Relaxed surfaces of Sc5Se6 (C2/m)

Miller indices refer to the conventional cell with roughly a = 6.7 Å, b = 11.5 Å, c = 6.7 Å, beta = 109.6°. A slab's termination, or an adsorbate's site, needn't be the most stable one. Unless it was free, the lattice is the bulk crystal's, which may come from another functional.

A (131) slab (15 Sc and 18 Se atoms), relaxed in RPBE:
33
Lattice="8.6938 0 0 3.4954 10.4456 0 0 0 20.4304" pbc="T T F"
Se 6.102 0.875 7.004
Se 0.892 2.619 7.334
Se 6.091 9.641 7.32
Se 4.346 4.3 7.373
Se 7.919 6.051 7.381
Se 11.23 7.859 7.376
Sc 6.952 3.5 7.646
Sc 8.654 8.689 7.644
Sc 3.496 10.409 7.619
Sc 3.514 1.735 7.664
Sc 1.788 5.242 7.758
Se 5.209 6.964 10.023
Se 8.629 0.031 10.19
Se 3.533 1.71 10.241
Sc 0.895 2.633 10.234
Se 6.959 3.415 10.216
Sc 4.387 4.353 10.223
Sc 7.829 6.093 10.215
Sc 11.27 7.834 10.208
Se 8.698 8.772 10.215
Sc 6.069 9.554 10.197
Se 1.755 5.223 10.408
Sc 5.175 6.945 12.672
Sc 8.648 0.006 12.767
Sc 3.468 1.778 12.812
Sc 7.004 3.498 12.786
Sc 8.705 8.687 12.784
Se 7.739 6.136 13.049
Se 0.873 2.546 13.11
Se 4.428 4.328 13.054
Se 11.311 7.887 13.058
Se 6.072 9.568 13.096
Se 6.06 0.867 13.426

A (131) slab with H added as an adsorbate (1 H, 15 Sc and 18 Se atoms), relaxed in RPBE with the first 22 atoms held:
34
Lattice="8.6938 0 0 3.4954 10.4456 0 0 0 20.4304" pbc="T T F"
Se 6.102 0.875 5.754
Se 0.892 2.619 6.084
Se 4.346 4.3 6.123
Se 7.919 6.051 6.131
Se 11.23 7.859 6.126
Se 6.091 9.641 6.07
Sc 3.514 1.735 6.414
Sc 6.952 3.5 6.396
Sc 8.654 8.689 6.394
Sc 3.496 10.409 6.369
Sc 1.788 5.242 6.508
Se 5.209 6.964 8.773
Se 8.629 0.031 8.94
Sc 6.069 9.554 8.947
Se 3.533 1.71 8.991
Sc 0.895 2.633 8.984
Se 6.959 3.415 8.966
Sc 4.387 4.353 8.973
Sc 7.829 6.093 8.965
Sc 11.27 7.834 8.958
Se 8.698 8.772 8.965
Se 1.755 5.223 9.158
Sc 5.183 6.948 11.425
Sc 8.653 0.007 11.524
Sc 6.996 3.494 11.538
Sc 8.716 8.694 11.538
Se 9.531 2.55 11.804
Se 4.438 4.361 11.791
Se 7.746 6.138 11.785
Se 11.322 7.88 11.793
Se 6.074 9.544 11.807
Sc 3.487 1.792 11.884
Se 6.124 0.845 12.102
H 3.35 1.672 13.693

A (131) slab with H added as an adsorbate (1 H, 15 Sc and 18 Se atoms), relaxed in RPBE with the first 22 atoms held:
34
Lattice="8.6938 0 0 3.4954 10.4456 0 0 0 20.4304" pbc="T T F"
Se 6.102 0.875 5.754
Se 0.892 2.619 6.084
Se 4.346 4.3 6.123
Se 7.919 6.051 6.131
Se 11.23 7.859 6.126
Se 6.091 9.641 6.07
Sc 3.514 1.735 6.414
Sc 6.952 3.5 6.396
Sc 8.654 8.689 6.394
Sc 3.496 10.409 6.369
Sc 1.788 5.242 6.508
Se 5.209 6.964 8.773
Se 8.629 0.031 8.94
Sc 6.069 9.554 8.947
Se 3.533 1.71 8.991
Sc 0.895 2.633 8.984
Se 6.959 3.415 8.966
Sc 4.387 4.353 8.973
Sc 7.829 6.093 8.965
Sc 11.27 7.834 8.958
Se 8.698 8.772 8.965
Se 1.755 5.223 9.158
H 3.978 5.299 10.515
Sc 5.021 6.467 11.455
Sc 8.714 8.608 11.531
Sc 3.511 10.378 11.516
Sc 3.531 1.706 11.634
Sc 7.051 3.378 11.595
Se 7.713 6.066 11.767
Se 2.643 7.822 11.803
Se 6.108 9.515 11.823
Se 0.915 2.488 11.857
Se 6.127 0.713 12.096
Se 4.689 3.973 12.633

A (10-1) slab (15 Sc and 18 Se atoms), relaxed in RPBE:
33
Lattice="7.7811 0 0 0 11.6472 0 0 0 20.4662" pbc="T T F"
Se 7.752 0 7.005
Se 3.903 0 7.289
Se 0.046 3.845 7.395
Se 3.827 3.821 7.398
Se 0.046 7.802 7.395
Se 3.827 7.826 7.398
Sc 5.845 1.961 7.631
Sc 5.845 9.687 7.631
Sc 1.919 1.913 7.679
Sc 1.919 9.734 7.679
Sc 1.946 5.824 7.756
Se 5.827 5.824 10.056
Sc 3.886 0 10.233
Se 5.874 1.884 10.206
Sc 3.886 3.876 10.233
Sc 7.776 3.889 10.233
Sc 3.886 7.772 10.233
Sc 7.776 7.758 10.233
Se 5.874 9.763 10.206
Se 1.898 1.884 10.26
Se 1.898 9.763 10.26
Se 1.944 5.824 10.41
Sc 5.825 5.824 12.71
Sc 5.853 1.913 12.787
Sc 1.926 1.961 12.835
Sc 1.926 9.687 12.835
Sc 5.853 9.734 12.787
Se 3.944 3.821 13.068
Se 7.725 3.845 13.071
Se 3.944 7.826 13.068
Se 7.725 7.802 13.071
Se 3.868 0 13.177
Se 0.019 0 13.461

A (10-1) slab with H added as an adsorbate (1 H, 15 Sc and 18 Se atoms), relaxed in RPBE with the first 22 atoms held:
34
Lattice="7.7811 0 0 0 11.6472 0 0 0 20.4662" pbc="T T F"
Se 7.752 0 5.755
Se 3.903 0 6.039
Se 0.046 3.845 6.145
Se 3.827 3.821 6.148
Se 0.046 7.802 6.145
Se 3.827 7.826 6.148
Sc 1.919 1.913 6.429
Sc 5.845 1.961 6.381
Sc 1.919 9.734 6.429
Sc 5.845 9.687 6.381
Sc 1.946 5.824 6.506
Se 5.827 5.824 8.806
Sc 3.886 0 8.983
Se 1.898 1.884 9.01
Se 5.874 1.884 8.956
Sc 3.886 3.876 8.983
Sc 7.776 3.889 8.983
Sc 3.886 7.772 8.983
Sc 7.776 7.758 8.983
Se 1.898 9.763 9.01
Se 5.874 9.763 8.956
Se 1.944 5.824 9.16
Sc 5.856 1.936 11.536
Sc 5.822 5.802 11.461
Sc 5.845 9.74 11.548
Sc 1.908 1.962 11.593
Se 3.929 3.827 11.806
Se 7.733 3.865 11.816
Se 3.974 7.804 11.763
Se 7.686 7.783 11.791
Se 3.875 0.026 11.885
Sc 1.903 9.675 11.909
Se 7.751 0.047 12.158
H 2.067 9.602 13.717

A (10-1) slab with H added as an adsorbate (1 H, 15 Sc and 18 Se atoms), relaxed in RPBE with the first 22 atoms held:
34
Lattice="7.7811 0 0 0 11.6472 0 0 0 20.4662" pbc="T T F"
Se 7.752 0 5.755
Se 3.903 0 6.039
Se 0.046 3.845 6.145
Se 3.827 3.821 6.148
Se 0.046 7.802 6.145
Se 3.827 7.826 6.148
Sc 1.919 1.913 6.429
Sc 5.845 1.961 6.381
Sc 1.919 9.734 6.429
Sc 5.845 9.687 6.381
Sc 1.946 5.824 6.506
Se 5.827 5.824 8.806
Sc 3.886 0 8.983
Se 1.898 1.884 9.01
Se 5.874 1.884 8.956
Sc 3.886 3.876 8.983
Sc 7.776 3.889 8.983
Sc 3.886 7.772 8.983
Sc 7.776 7.758 8.983
Se 1.898 9.763 9.01
Se 5.874 9.763 8.956
Se 1.944 5.824 9.16
H 1.427 0 10.78
Sc 5.768 5.824 11.468
Sc 1.716 1.667 11.604
Sc 5.787 1.94 11.575
Sc 5.787 9.707 11.575
Sc 1.716 9.98 11.604
Se 3.887 3.796 11.781
Se 7.686 3.818 11.801
Se 7.686 7.829 11.801
Se 3.887 7.851 11.781
Se 3.857 0 11.975
Se 7.49 0 12.753

A (131) slab with N added as an adsorbate (1 N, 15 Sc and 18 Se atoms), relaxed in RPBE with the first 22 atoms held:
34
Lattice="8.6938 0 0 3.4954 10.4456 0 0 0 20.4304" pbc="T T F"
Se 6.102 0.875 5.754
Se 0.892 2.619 6.084
Se 4.346 4.3 6.123
Se 7.919 6.051 6.131
Se 11.23 7.859 6.126
Se 6.091 9.641 6.07
Sc 3.514 1.735 6.414
Sc 6.952 3.5 6.396
Sc 8.654 8.689 6.394
Sc 3.496 10.409 6.369
Sc 1.788 5.242 6.508
Se 5.209 6.964 8.773
Se 8.629 0.031 8.94
Sc 6.069 9.554 8.947
Se 3.533 1.71 8.991
Sc 0.895 2.633 8.984
Se 6.959 3.415 8.966
Sc 4.387 4.353 8.973
Sc 7.829 6.093 8.965
Sc 11.27 7.834 8.958
Se 8.698 8.772 8.965
Se 1.755 5.223 9.158
Sc 5.157 6.888 11.45
Sc 6.875 3.45 11.58
Sc 8.801 8.76 11.581
Se 6.143 9.441 11.639
Se 9.446 2.593 11.685
Se 4.394 4.357 11.765
Se 7.736 6.128 11.768
Se 2.676 7.996 11.813
Se 5.917 0.865 12.651
Sc 8.697 0.182 12.76
Sc 2.813 1.361 13.029
N 1.397 0.626 13.977

A (131) slab with N added as an adsorbate (1 N, 15 Sc and 18 Se atoms), relaxed in RPBE with the first 22 atoms held:
34
Lattice="8.6938 0 0 3.4954 10.4456 0 0 0 20.4304" pbc="T T F"
Se 6.102 0.875 5.754
Se 0.892 2.619 6.084
Se 4.346 4.3 6.123
Se 7.919 6.051 6.131
Se 11.23 7.859 6.126
Se 6.091 9.641 6.07
Sc 3.514 1.735 6.414
Sc 6.952 3.5 6.396
Sc 8.654 8.689 6.394
Sc 3.496 10.409 6.369
Sc 1.788 5.242 6.508
Se 5.209 6.964 8.773
Se 8.629 0.031 8.94
Sc 6.069 9.554 8.947
Se 3.533 1.71 8.991
Sc 0.895 2.633 8.984
Se 6.959 3.415 8.966
Sc 4.387 4.353 8.973
Sc 7.829 6.093 8.965
Sc 11.27 7.834 8.958
Se 8.698 8.772 8.965
Se 1.755 5.223 9.158
Sc 5.235 6.983 11.411
Sc 6.952 3.663 11.546
Sc 3.274 1.893 11.563
Sc 8.892 8.786 11.605
Sc 11.921 10.326 11.61
Se 2.701 7.69 11.749
Se 4.36 4.429 11.775
Se 7.776 6.187 11.801
Se 6.133 9.616 11.823
Se 9.391 2.484 11.851
N 9.995 10.368 12.221
Se 5.697 1.561 12.775

A (131) slab with N added as an adsorbate (1 N, 15 Sc and 18 Se atoms), relaxed in RPBE with the first 22 atoms held:
34
Lattice="8.6938 0 0 3.4954 10.4456 0 0 0 20.4304" pbc="T T F"
Se 6.102 0.875 5.754
Se 0.892 2.619 6.084
Se 4.346 4.3 6.123
Se 7.919 6.051 6.131
Se 11.23 7.859 6.126
Se 6.091 9.641 6.07
Sc 3.514 1.735 6.414
Sc 6.952 3.5 6.396
Sc 8.654 8.689 6.394
Sc 3.496 10.409 6.369
Sc 1.788 5.242 6.508
Se 5.209 6.964 8.773
Se 8.629 0.031 8.94
Sc 6.069 9.554 8.947
Se 3.533 1.71 8.991
Sc 0.895 2.633 8.984
Se 6.959 3.415 8.966
Sc 4.387 4.353 8.973
Sc 7.829 6.093 8.965
Sc 11.27 7.834 8.958
Se 8.698 8.772 8.965
Se 1.755 5.223 9.158
N 9.438 2.279 10.974
Sc 5.178 6.885 11.448
Sc 8.879 8.849 11.553
Sc 0.109 0.211 11.676
Se 4.401 4.34 11.728
Se 7.788 6.179 11.778
Se 2.729 7.988 11.773
Se 6.192 9.693 11.775
Sc 2.522 2.269 11.93
Sc 7.934 3.17 12.005
Se 6.305 0.924 12.122
Se 0.821 2.172 13.911

A (131) slab (15 Sc and 18 Se atoms), relaxed in RPBE with the first 22 atoms held:
33
Lattice="8.6938 0 0 3.4954 10.4456 0 0 0 20.4304" pbc="T T F"
Se 6.102 0.875 5.754
Se 0.892 2.619 6.084
Se 4.346 4.3 6.123
Se 7.919 6.051 6.131
Se 11.23 7.859 6.126
Se 6.091 9.641 6.07
Sc 3.514 1.735 6.414
Sc 6.952 3.5 6.396
Sc 8.654 8.689 6.394
Sc 3.496 10.409 6.369
Sc 1.788 5.242 6.508
Se 5.209 6.964 8.773
Se 8.629 0.031 8.94
Sc 6.069 9.554 8.947
Se 3.533 1.71 8.991
Sc 0.895 2.633 8.984
Se 6.959 3.415 8.966
Sc 4.387 4.353 8.973
Sc 7.829 6.093 8.965
Sc 11.27 7.834 8.958
Se 8.698 8.772 8.965
Se 1.755 5.223 9.158
Sc 5.163 6.939 11.422
Sc 8.641 0.003 11.516
Sc 6.995 3.495 11.535
Sc 8.696 8.689 11.534
Sc 3.453 1.766 11.56
Se 4.416 4.323 11.799
Se 7.73 6.134 11.797
Se 11.302 7.883 11.806
Se 6.06 9.559 11.843
Se 0.863 2.546 11.855
Se 6.052 0.865 12.171

A (10-1) slab with N added as an adsorbate (1 N, 15 Sc and 18 Se atoms), relaxed in RPBE with the first 22 atoms held:
34
Lattice="7.7811 0 0 0 11.6472 0 0 0 20.4662" pbc="T T F"
Se 7.752 0 5.755
Se 3.903 0 6.039
Se 0.046 3.845 6.145
Se 3.827 3.821 6.148
Se 0.046 7.802 6.145
Se 3.827 7.826 6.148
Sc 1.919 1.913 6.429
Sc 5.845 1.961 6.381
Sc 1.919 9.734 6.429
Sc 5.845 9.687 6.381
Sc 1.946 5.824 6.506
Se 5.827 5.824 8.806
Sc 3.886 0 8.983
Se 1.898 1.884 9.01
Se 5.874 1.884 8.956
Sc 3.886 3.876 8.983
Sc 7.776 3.889 8.983
Sc 3.886 7.772 8.983
Sc 7.776 7.758 8.983
Se 1.898 9.763 9.01
Se 5.874 9.763 8.956
Se 1.944 5.824 9.16
Sc 5.902 5.861 11.483
Sc 1.876 1.987 11.614
Sc 5.937 1.956 11.583
Se 3.961 7.709 11.632
Se 3.895 0.086 11.729
Se 3.972 3.81 11.798
Se 7.776 3.919 11.804
Se 7.73 7.744 11.782
Sc 5.934 9.717 12.418
Se 0.022 0.255 12.547
Sc 3.056 9.616 13.253
N 4.755 9.66 13.928

A (10-1) slab with N added as an adsorbate (1 N, 15 Sc and 18 Se atoms), relaxed in RPBE with the first 22 atoms held:
34
Lattice="7.7811 0 0 0 11.6472 0 0 0 20.4662" pbc="T T F"
Se 7.752 0 5.755
Se 3.903 0 6.039
Se 0.046 3.845 6.145
Se 3.827 3.821 6.148
Se 0.046 7.802 6.145
Se 3.827 7.826 6.148
Sc 1.919 1.913 6.429
Sc 5.845 1.961 6.381
Sc 1.919 9.734 6.429
Sc 5.845 9.687 6.381
Sc 1.946 5.824 6.506
Se 5.827 5.824 8.806
Sc 3.886 0 8.983
Se 1.898 1.884 9.01
Se 5.874 1.884 8.956
Sc 3.886 3.876 8.983
Sc 7.776 3.889 8.983
Sc 3.886 7.772 8.983
Sc 7.776 7.758 8.983
Se 1.898 9.763 9.01
Se 5.874 9.763 8.956
Se 1.944 5.824 9.16
Sc 5.798 5.841 11.447
Sc 5.743 2.06 11.534
Sc 1.987 2.12 11.582
Sc 6.106 9.706 11.627
Se 0.009 7.579 11.735
Sc 1.767 9.642 11.672
Se 7.697 3.919 11.805
Se 3.888 3.954 11.837
Se 4.016 7.869 11.805
Se 3.855 0.017 11.904
N 0.075 10.539 12.298
Se 7.77 0.733 12.792

A (10-1) slab (15 Sc and 18 Se atoms), relaxed in RPBE with the first 22 atoms held:
33
Lattice="7.7811 0 0 0 11.6472 0 0 0 20.4662" pbc="T T F"
Se 7.752 0 5.755
Se 3.903 0 6.039
Se 0.046 3.845 6.145
Se 3.827 3.821 6.148
Se 0.046 7.802 6.145
Se 3.827 7.826 6.148
Sc 1.919 1.913 6.429
Sc 5.845 1.961 6.381
Sc 1.919 9.734 6.429
Sc 5.845 9.687 6.381
Sc 1.946 5.824 6.506
Se 5.827 5.824 8.806
Sc 3.886 0 8.983
Se 1.898 1.884 9.01
Se 5.874 1.884 8.956
Sc 3.886 3.876 8.983
Sc 7.776 3.889 8.983
Sc 3.886 7.772 8.983
Sc 7.776 7.758 8.983
Se 1.898 9.763 9.01
Se 5.874 9.763 8.956
Se 1.944 5.824 9.16
Sc 5.853 1.919 11.537
Sc 5.821 5.833 11.46
Sc 5.853 9.749 11.537
Sc 1.923 1.966 11.585
Sc 1.922 9.701 11.585
Se 3.943 3.828 11.816
Se 7.723 3.856 11.818
Se 3.942 7.841 11.815
Se 7.721 7.813 11.817
Se 3.865 0.011 11.924
Se 0.016 0.01 12.236

A (131) slab with OH added as an adsorbate (1 H, 1 O, 15 Sc and 18 Se atoms), relaxed in RPBE with the first 22 atoms held:
35
Lattice="8.6938 0 0 3.4954 10.4456 0 0 0 20.4304" pbc="T T F"
Se 6.102 0.875 5.754
Se 0.892 2.619 6.084
Se 4.346 4.3 6.123
Se 7.919 6.051 6.131
Se 11.23 7.859 6.126
Se 6.091 9.641 6.07
Sc 3.514 1.735 6.414
Sc 6.952 3.5 6.396
Sc 8.654 8.689 6.394
Sc 3.496 10.409 6.369
Sc 1.788 5.242 6.508
Se 5.209 6.964 8.773
Se 8.629 0.031 8.94
Sc 6.069 9.554 8.947
Se 3.533 1.71 8.991
Sc 0.895 2.633 8.984
Se 6.959 3.415 8.966
Sc 4.387 4.353 8.973
Sc 7.829 6.093 8.965
Sc 11.27 7.834 8.958
Se 8.698 8.772 8.965
Se 1.755 5.223 9.158
Sc 5.185 6.957 11.424
Sc 8.661 -0.001 11.514
Sc 6.994 3.507 11.531
Sc 8.721 8.696 11.532
Se 9.534 2.55 11.789
Se 4.436 4.368 11.775
Se 7.744 6.142 11.797
Se 11.325 7.877 11.801
Se 6.082 9.56 11.8
Se 6.14 0.845 12.116
Sc 3.494 1.81 12.177
O 3.375 1.837 14.042
H 2.885 2.273 14.751

A (10-1) slab with OH added as an adsorbate (1 H, 1 O, 15 Sc and 18 Se atoms), relaxed in RPBE with the first 22 atoms held:
35
Lattice="7.7811 0 0 0 11.6472 0 0 0 20.4662" pbc="T T F"
Se 7.752 0 5.755
Se 3.903 0 6.039
Se 0.046 3.845 6.145
Se 3.827 3.821 6.148
Se 0.046 7.802 6.145
Se 3.827 7.826 6.148
Sc 1.919 1.913 6.429
Sc 5.845 1.961 6.381
Sc 1.919 9.734 6.429
Sc 5.845 9.687 6.381
Sc 1.946 5.824 6.506
Se 5.827 5.824 8.806
Sc 3.886 0 8.983
Se 1.898 1.884 9.01
Se 5.874 1.884 8.956
Sc 3.886 3.876 8.983
Sc 7.776 3.889 8.983
Sc 3.886 7.772 8.983
Sc 7.776 7.758 8.983
Se 1.898 9.763 9.01
Se 5.874 9.763 8.956
Se 1.944 5.824 9.16
Sc 5.845 1.897 11.536
Sc 5.816 5.87 11.459
Sc 5.854 9.701 11.532
Sc 1.904 9.687 11.587
Se 3.981 3.842 11.758
Se 7.682 3.864 11.774
Se 3.921 7.821 11.817
Se 7.735 7.778 11.824
Se 3.862 11.629 11.865
Sc 1.897 1.997 12.187
Se 7.736 11.588 12.177
O 1.997 2.139 14.047
H 2.134 2.781 14.755

A (10-1) slab (20 Sc and 24 Se atoms), relaxed in r2SCAN:
44
Lattice="7.6765 0 0 0 11.4974 0 0 0 23.1144" pbc="T T F"
Se 7.658 0 7.101
Se 3.86 0 7.345
Se 0.048 3.786 7.376
Se 3.783 3.766 7.384
Se 0.048 7.711 7.376
Se 3.783 7.732 7.384
Sc 1.902 1.871 7.713
Sc 5.775 1.93 7.696
Sc 1.927 5.749 7.673
Sc 1.902 9.626 7.713
Sc 5.775 9.567 7.696
Sc 7.651 3.848 10.123
Se 5.75 5.749 10.122
Sc 7.651 7.65 10.123
Sc 3.863 0 10.194
Sc 3.85 3.831 10.159
Sc 3.85 7.666 10.159
Se 1.897 1.881 10.277
Se 5.791 1.884 10.267
Se 1.913 5.749 10.275
Se 1.897 9.616 10.277
Se 5.791 9.614 10.267
Se 0 0 12.839
Se 0.016 3.868 12.837
Se 3.798 3.865 12.847
Se 0.016 7.63 12.837
Se 3.798 7.632 12.847
Sc 5.727 5.749 12.92
Se 3.84 0 12.992
Sc 1.938 1.901 12.992
Sc 5.739 1.917 12.955
Sc 1.938 9.596 12.992
Sc 5.739 9.58 12.955
Sc 7.663 0 15.442
Sc 3.815 3.819 15.419
Sc 0.011 3.877 15.402
Sc 0.011 7.62 15.402
Sc 3.815 7.679 15.419
Se 1.865 1.963 15.738
Se 5.806 1.983 15.731
Se 1.865 9.535 15.738
Se 5.806 9.514 15.731
Se 5.729 5.749 15.769
Se 1.932 5.749 16.013

A (10-1) slab with Sc3Se6 beyond the crystal's formula (38 Sc and 48 Se atoms), relaxed in r2SCAN:
86
Lattice="11.4974 0 0 0 15.3531 0 0 0 23.1144" pbc="T T F"
Se 0 0.029 7.098
Se 0 7.674 7.068
Se 3.677 0.02 7.428
Se 7.821 0.02 7.428
Se 0 3.834 7.354
Se 3.765 3.893 7.395
Se 7.733 3.893 7.395
Se 3.795 7.628 7.381
Se 7.702 7.628 7.381
Se 0 11.496 7.38
Se 3.642 11.512 7.394
Se 7.855 11.512 7.394
Sc 1.916 1.9 7.701
Sc 9.582 1.9 7.701
Sc 1.894 5.78 7.714
Sc 5.749 5.755 7.679
Sc 9.604 5.78 7.714
Sc 1.928 9.568 7.682
Sc 9.57 9.568 7.682
Sc 1.911 13.467 7.68
Sc 9.586 13.467 7.68
Se 5.749 1.924 10.11
Sc 3.839 7.697 10.133
Sc 7.658 7.697 10.133
Se 5.749 9.599 10.113
Sc 3.893 11.537 10.058
Sc 7.605 11.537 10.058
Se 5.749 13.436 10.083
Sc 3.894 15.324 10.083
Sc 7.603 15.324 10.083
Sc 0 3.846 10.211
Sc 3.839 3.841 10.155
Sc 7.658 3.841 10.155
Sc 0 11.494 10.224
Se 1.9 1.899 10.292
Se 9.597 1.899 10.292
Se 1.88 5.787 10.275
Se 5.749 5.766 10.287
Se 9.618 5.787 10.275
Se 1.903 9.586 10.263
Se 9.595 9.586 10.263
Se 1.895 13.443 10.273
Se 9.602 13.443 10.273
Se 0 7.674 12.828
Se 3.869 7.653 12.839
Se 7.628 7.653 12.839
Se 3.848 11.541 12.822
Se 7.649 11.541 12.822
Se 3.853 15.35 12.842
Se 7.644 15.35 12.842
Sc 5.749 1.946 12.891
Se 3.846 3.854 12.851
Se 7.652 3.854 12.851
Sc 5.749 9.594 12.903
Se 0 0.004 13.032
Se 0 3.841 13.002
Sc 1.91 5.743 12.981
Sc 9.588 5.743 12.981
Sc 1.909 9.599 12.959
Sc 9.588 9.599 12.959
Se 0 11.516 13.005
Sc 1.855 13.469 13.031
Sc 9.643 13.469 13.031
Sc 1.856 1.903 13.056
Sc 9.641 1.903 13.056
Sc 3.821 3.872 15.432
Sc 7.676 3.872 15.432
Sc 0 7.685 15.436
Sc 3.855 7.66 15.4
Sc 7.642 7.66 15.4
Sc 3.833 11.54 15.413
Sc 7.664 11.54 15.413
Sc 3.837 15.326 15.434
Sc 7.66 15.326 15.434
Se 2.106 1.928 15.72
Se 5.749 1.944 15.734
Se 9.391 1.928 15.72
Se 1.953 5.812 15.733
Se 9.544 5.812 15.733
Se 1.984 9.547 15.72
Se 9.513 9.547 15.72
Se 2.072 13.42 15.687
Se 9.425 13.42 15.687
Se 5.749 9.606 15.76
Se 5.749 5.766 16.046
Se 5.749 13.411 16.017

A (10-1) slab with Sc3Se6 beyond the crystal's formula (38 Sc and 48 Se atoms), relaxed in r2SCAN:
86
Lattice="11.4974 0 0 0 15.3531 0 0 0 23.1144" pbc="T T F"
Se 0.13 0.178 7.001
Se 0.009 7.712 7.108
Se 0.01 3.847 7.355
Se 3.799 3.92 7.369
Se 7.773 3.901 7.393
Se 7.723 7.626 7.385
Se 3.817 7.653 7.383
Se 0.027 11.452 7.418
Se 7.644 11.494 7.448
Se 3.718 11.629 7.41
Se 3.797 15.286 7.407
Se 7.685 15.35 7.466
Sc 9.558 1.773 7.641
Sc 5.858 13.43 7.637
Sc 1.978 1.918 7.656
Sc 1.907 5.807 7.702
Sc 5.77 5.756 7.677
Sc 9.636 5.796 7.709
Sc 1.95 9.593 7.686
Sc 9.499 9.676 7.669
Sc 1.772 13.513 7.68
Sc 3.856 0.037 10.129
Sc 3.843 3.858 10.136
Sc 3.858 7.68 10.138
Sc 7.632 7.709 10.133
Sc 7.67 11.53 10.107
Sc 7.699 15.331 10.133
Se 1.909 1.903 10.248
Se 5.76 1.928 10.154
Se 9.627 1.906 10.235
Sc 0.045 3.839 10.181
Sc 7.665 3.834 10.155
Se 5.739 9.606 10.159
Sc 3.827 11.501 10.166
Sc 11.436 11.542 10.192
Se 1.888 5.798 10.268
Se 5.762 5.762 10.286
Se 9.62 5.784 10.27
Se 1.877 9.578 10.261
Se 9.594 9.572 10.252
Se 5.743 13.44 10.25
Se 9.583 13.423 10.259
Se 1.875 13.466 10.263
Se 3.86 7.642 12.846
Se 7.626 7.656 12.844
Se 11.484 7.678 12.828
Se 0.006 0 12.864
Se 7.663 0.017 12.855
Sc 1.922 1.939 12.948
Sc 5.81 1.898 12.922
Se 3.872 3.862 12.853
Se 7.652 3.868 12.862
Sc 5.704 9.601 12.934
Se 3.84 11.538 12.866
Se 7.62 11.534 12.879
Se 3.874 15.327 12.851
Sc 9.576 1.91 13.008
Se 0.01 3.834 12.956
Sc 9.614 5.731 12.982
Sc 1.891 5.76 12.977
Sc 1.906 9.582 12.979
Sc 9.581 9.606 12.959
Se 11.486 11.512 12.961
Sc 1.892 13.404 12.985
Sc 9.547 13.462 12.982
Sc 3.799 3.847 15.429
Sc 7.747 3.764 15.446
Sc 3.842 7.633 15.412
Sc 7.61 7.644 15.406
Sc 11.476 7.684 15.437
Sc 3.977 15.28 15.434
Sc 11.388 0.01 15.477
Sc 3.771 11.522 15.458
Sc 7.688 11.667 15.474
Se 9.561 13.443 15.649
Se 2.031 1.811 15.704
Se 9.602 1.946 15.666
Se 5.722 1.988 15.696
Se 1.932 5.787 15.731
Se 9.523 5.814 15.729
Se 1.949 9.52 15.745
Se 9.473 9.539 15.722
Se 1.952 13.508 15.707
Se 5.739 9.593 15.759
Se 5.739 5.728 16.006
Se 5.619 13.262 16.113

A (10-1) slab with Sc3Se6 beyond the crystal's formula (18 Sc and 24 Se atoms), relaxed in r2SCAN:
42
Lattice="7.6765 0 0 0 11.4974 0 0 0 23.1144" pbc="T T F"
Se 7.669 0 7.034
Se 3.841 0 7.39
Se 3.837 3.638 7.404
Se 7.666 3.686 7.435
Se 7.666 7.811 7.435
Se 3.837 7.859 7.404
Sc 1.878 1.916 7.674
Sc 5.788 1.916 7.679
Sc 1.878 9.582 7.674
Sc 5.788 9.581 7.679
Sc 3.808 3.891 10.049
Sc 3.808 7.607 10.049
Sc 0.031 3.882 10.086
Se 1.916 5.749 10.1
Se 5.756 5.749 10.11
Sc 0.031 7.616 10.086
Sc 3.823 0 10.235
Se 1.903 1.893 10.272
Se 5.752 1.915 10.284
Se 1.903 9.604 10.272
Se 5.752 9.582 10.284
Se 3.838 3.834 12.83
Se 0.01 3.856 12.842
Se 0.01 7.642 12.842
Se 3.838 7.664 12.83
Sc 5.766 5.749 12.879
Se 3.834 0 13.004
Se 7.674 0 13.014
Sc 1.882 1.867 13.028
Sc 1.882 9.63 13.028
Sc 5.782 1.858 13.065
Sc 5.782 9.639 13.065
Sc 0.035 3.833 15.44
Sc 3.802 3.833 15.435
Sc 0.035 7.664 15.44
Sc 3.802 7.665 15.435
Se 1.924 2.063 15.679
Se 5.752 2.111 15.71
Se 5.749 5.749 15.724
Se 1.924 9.435 15.679
Se 5.752 9.387 15.71
Se 1.921 5.749 16.08
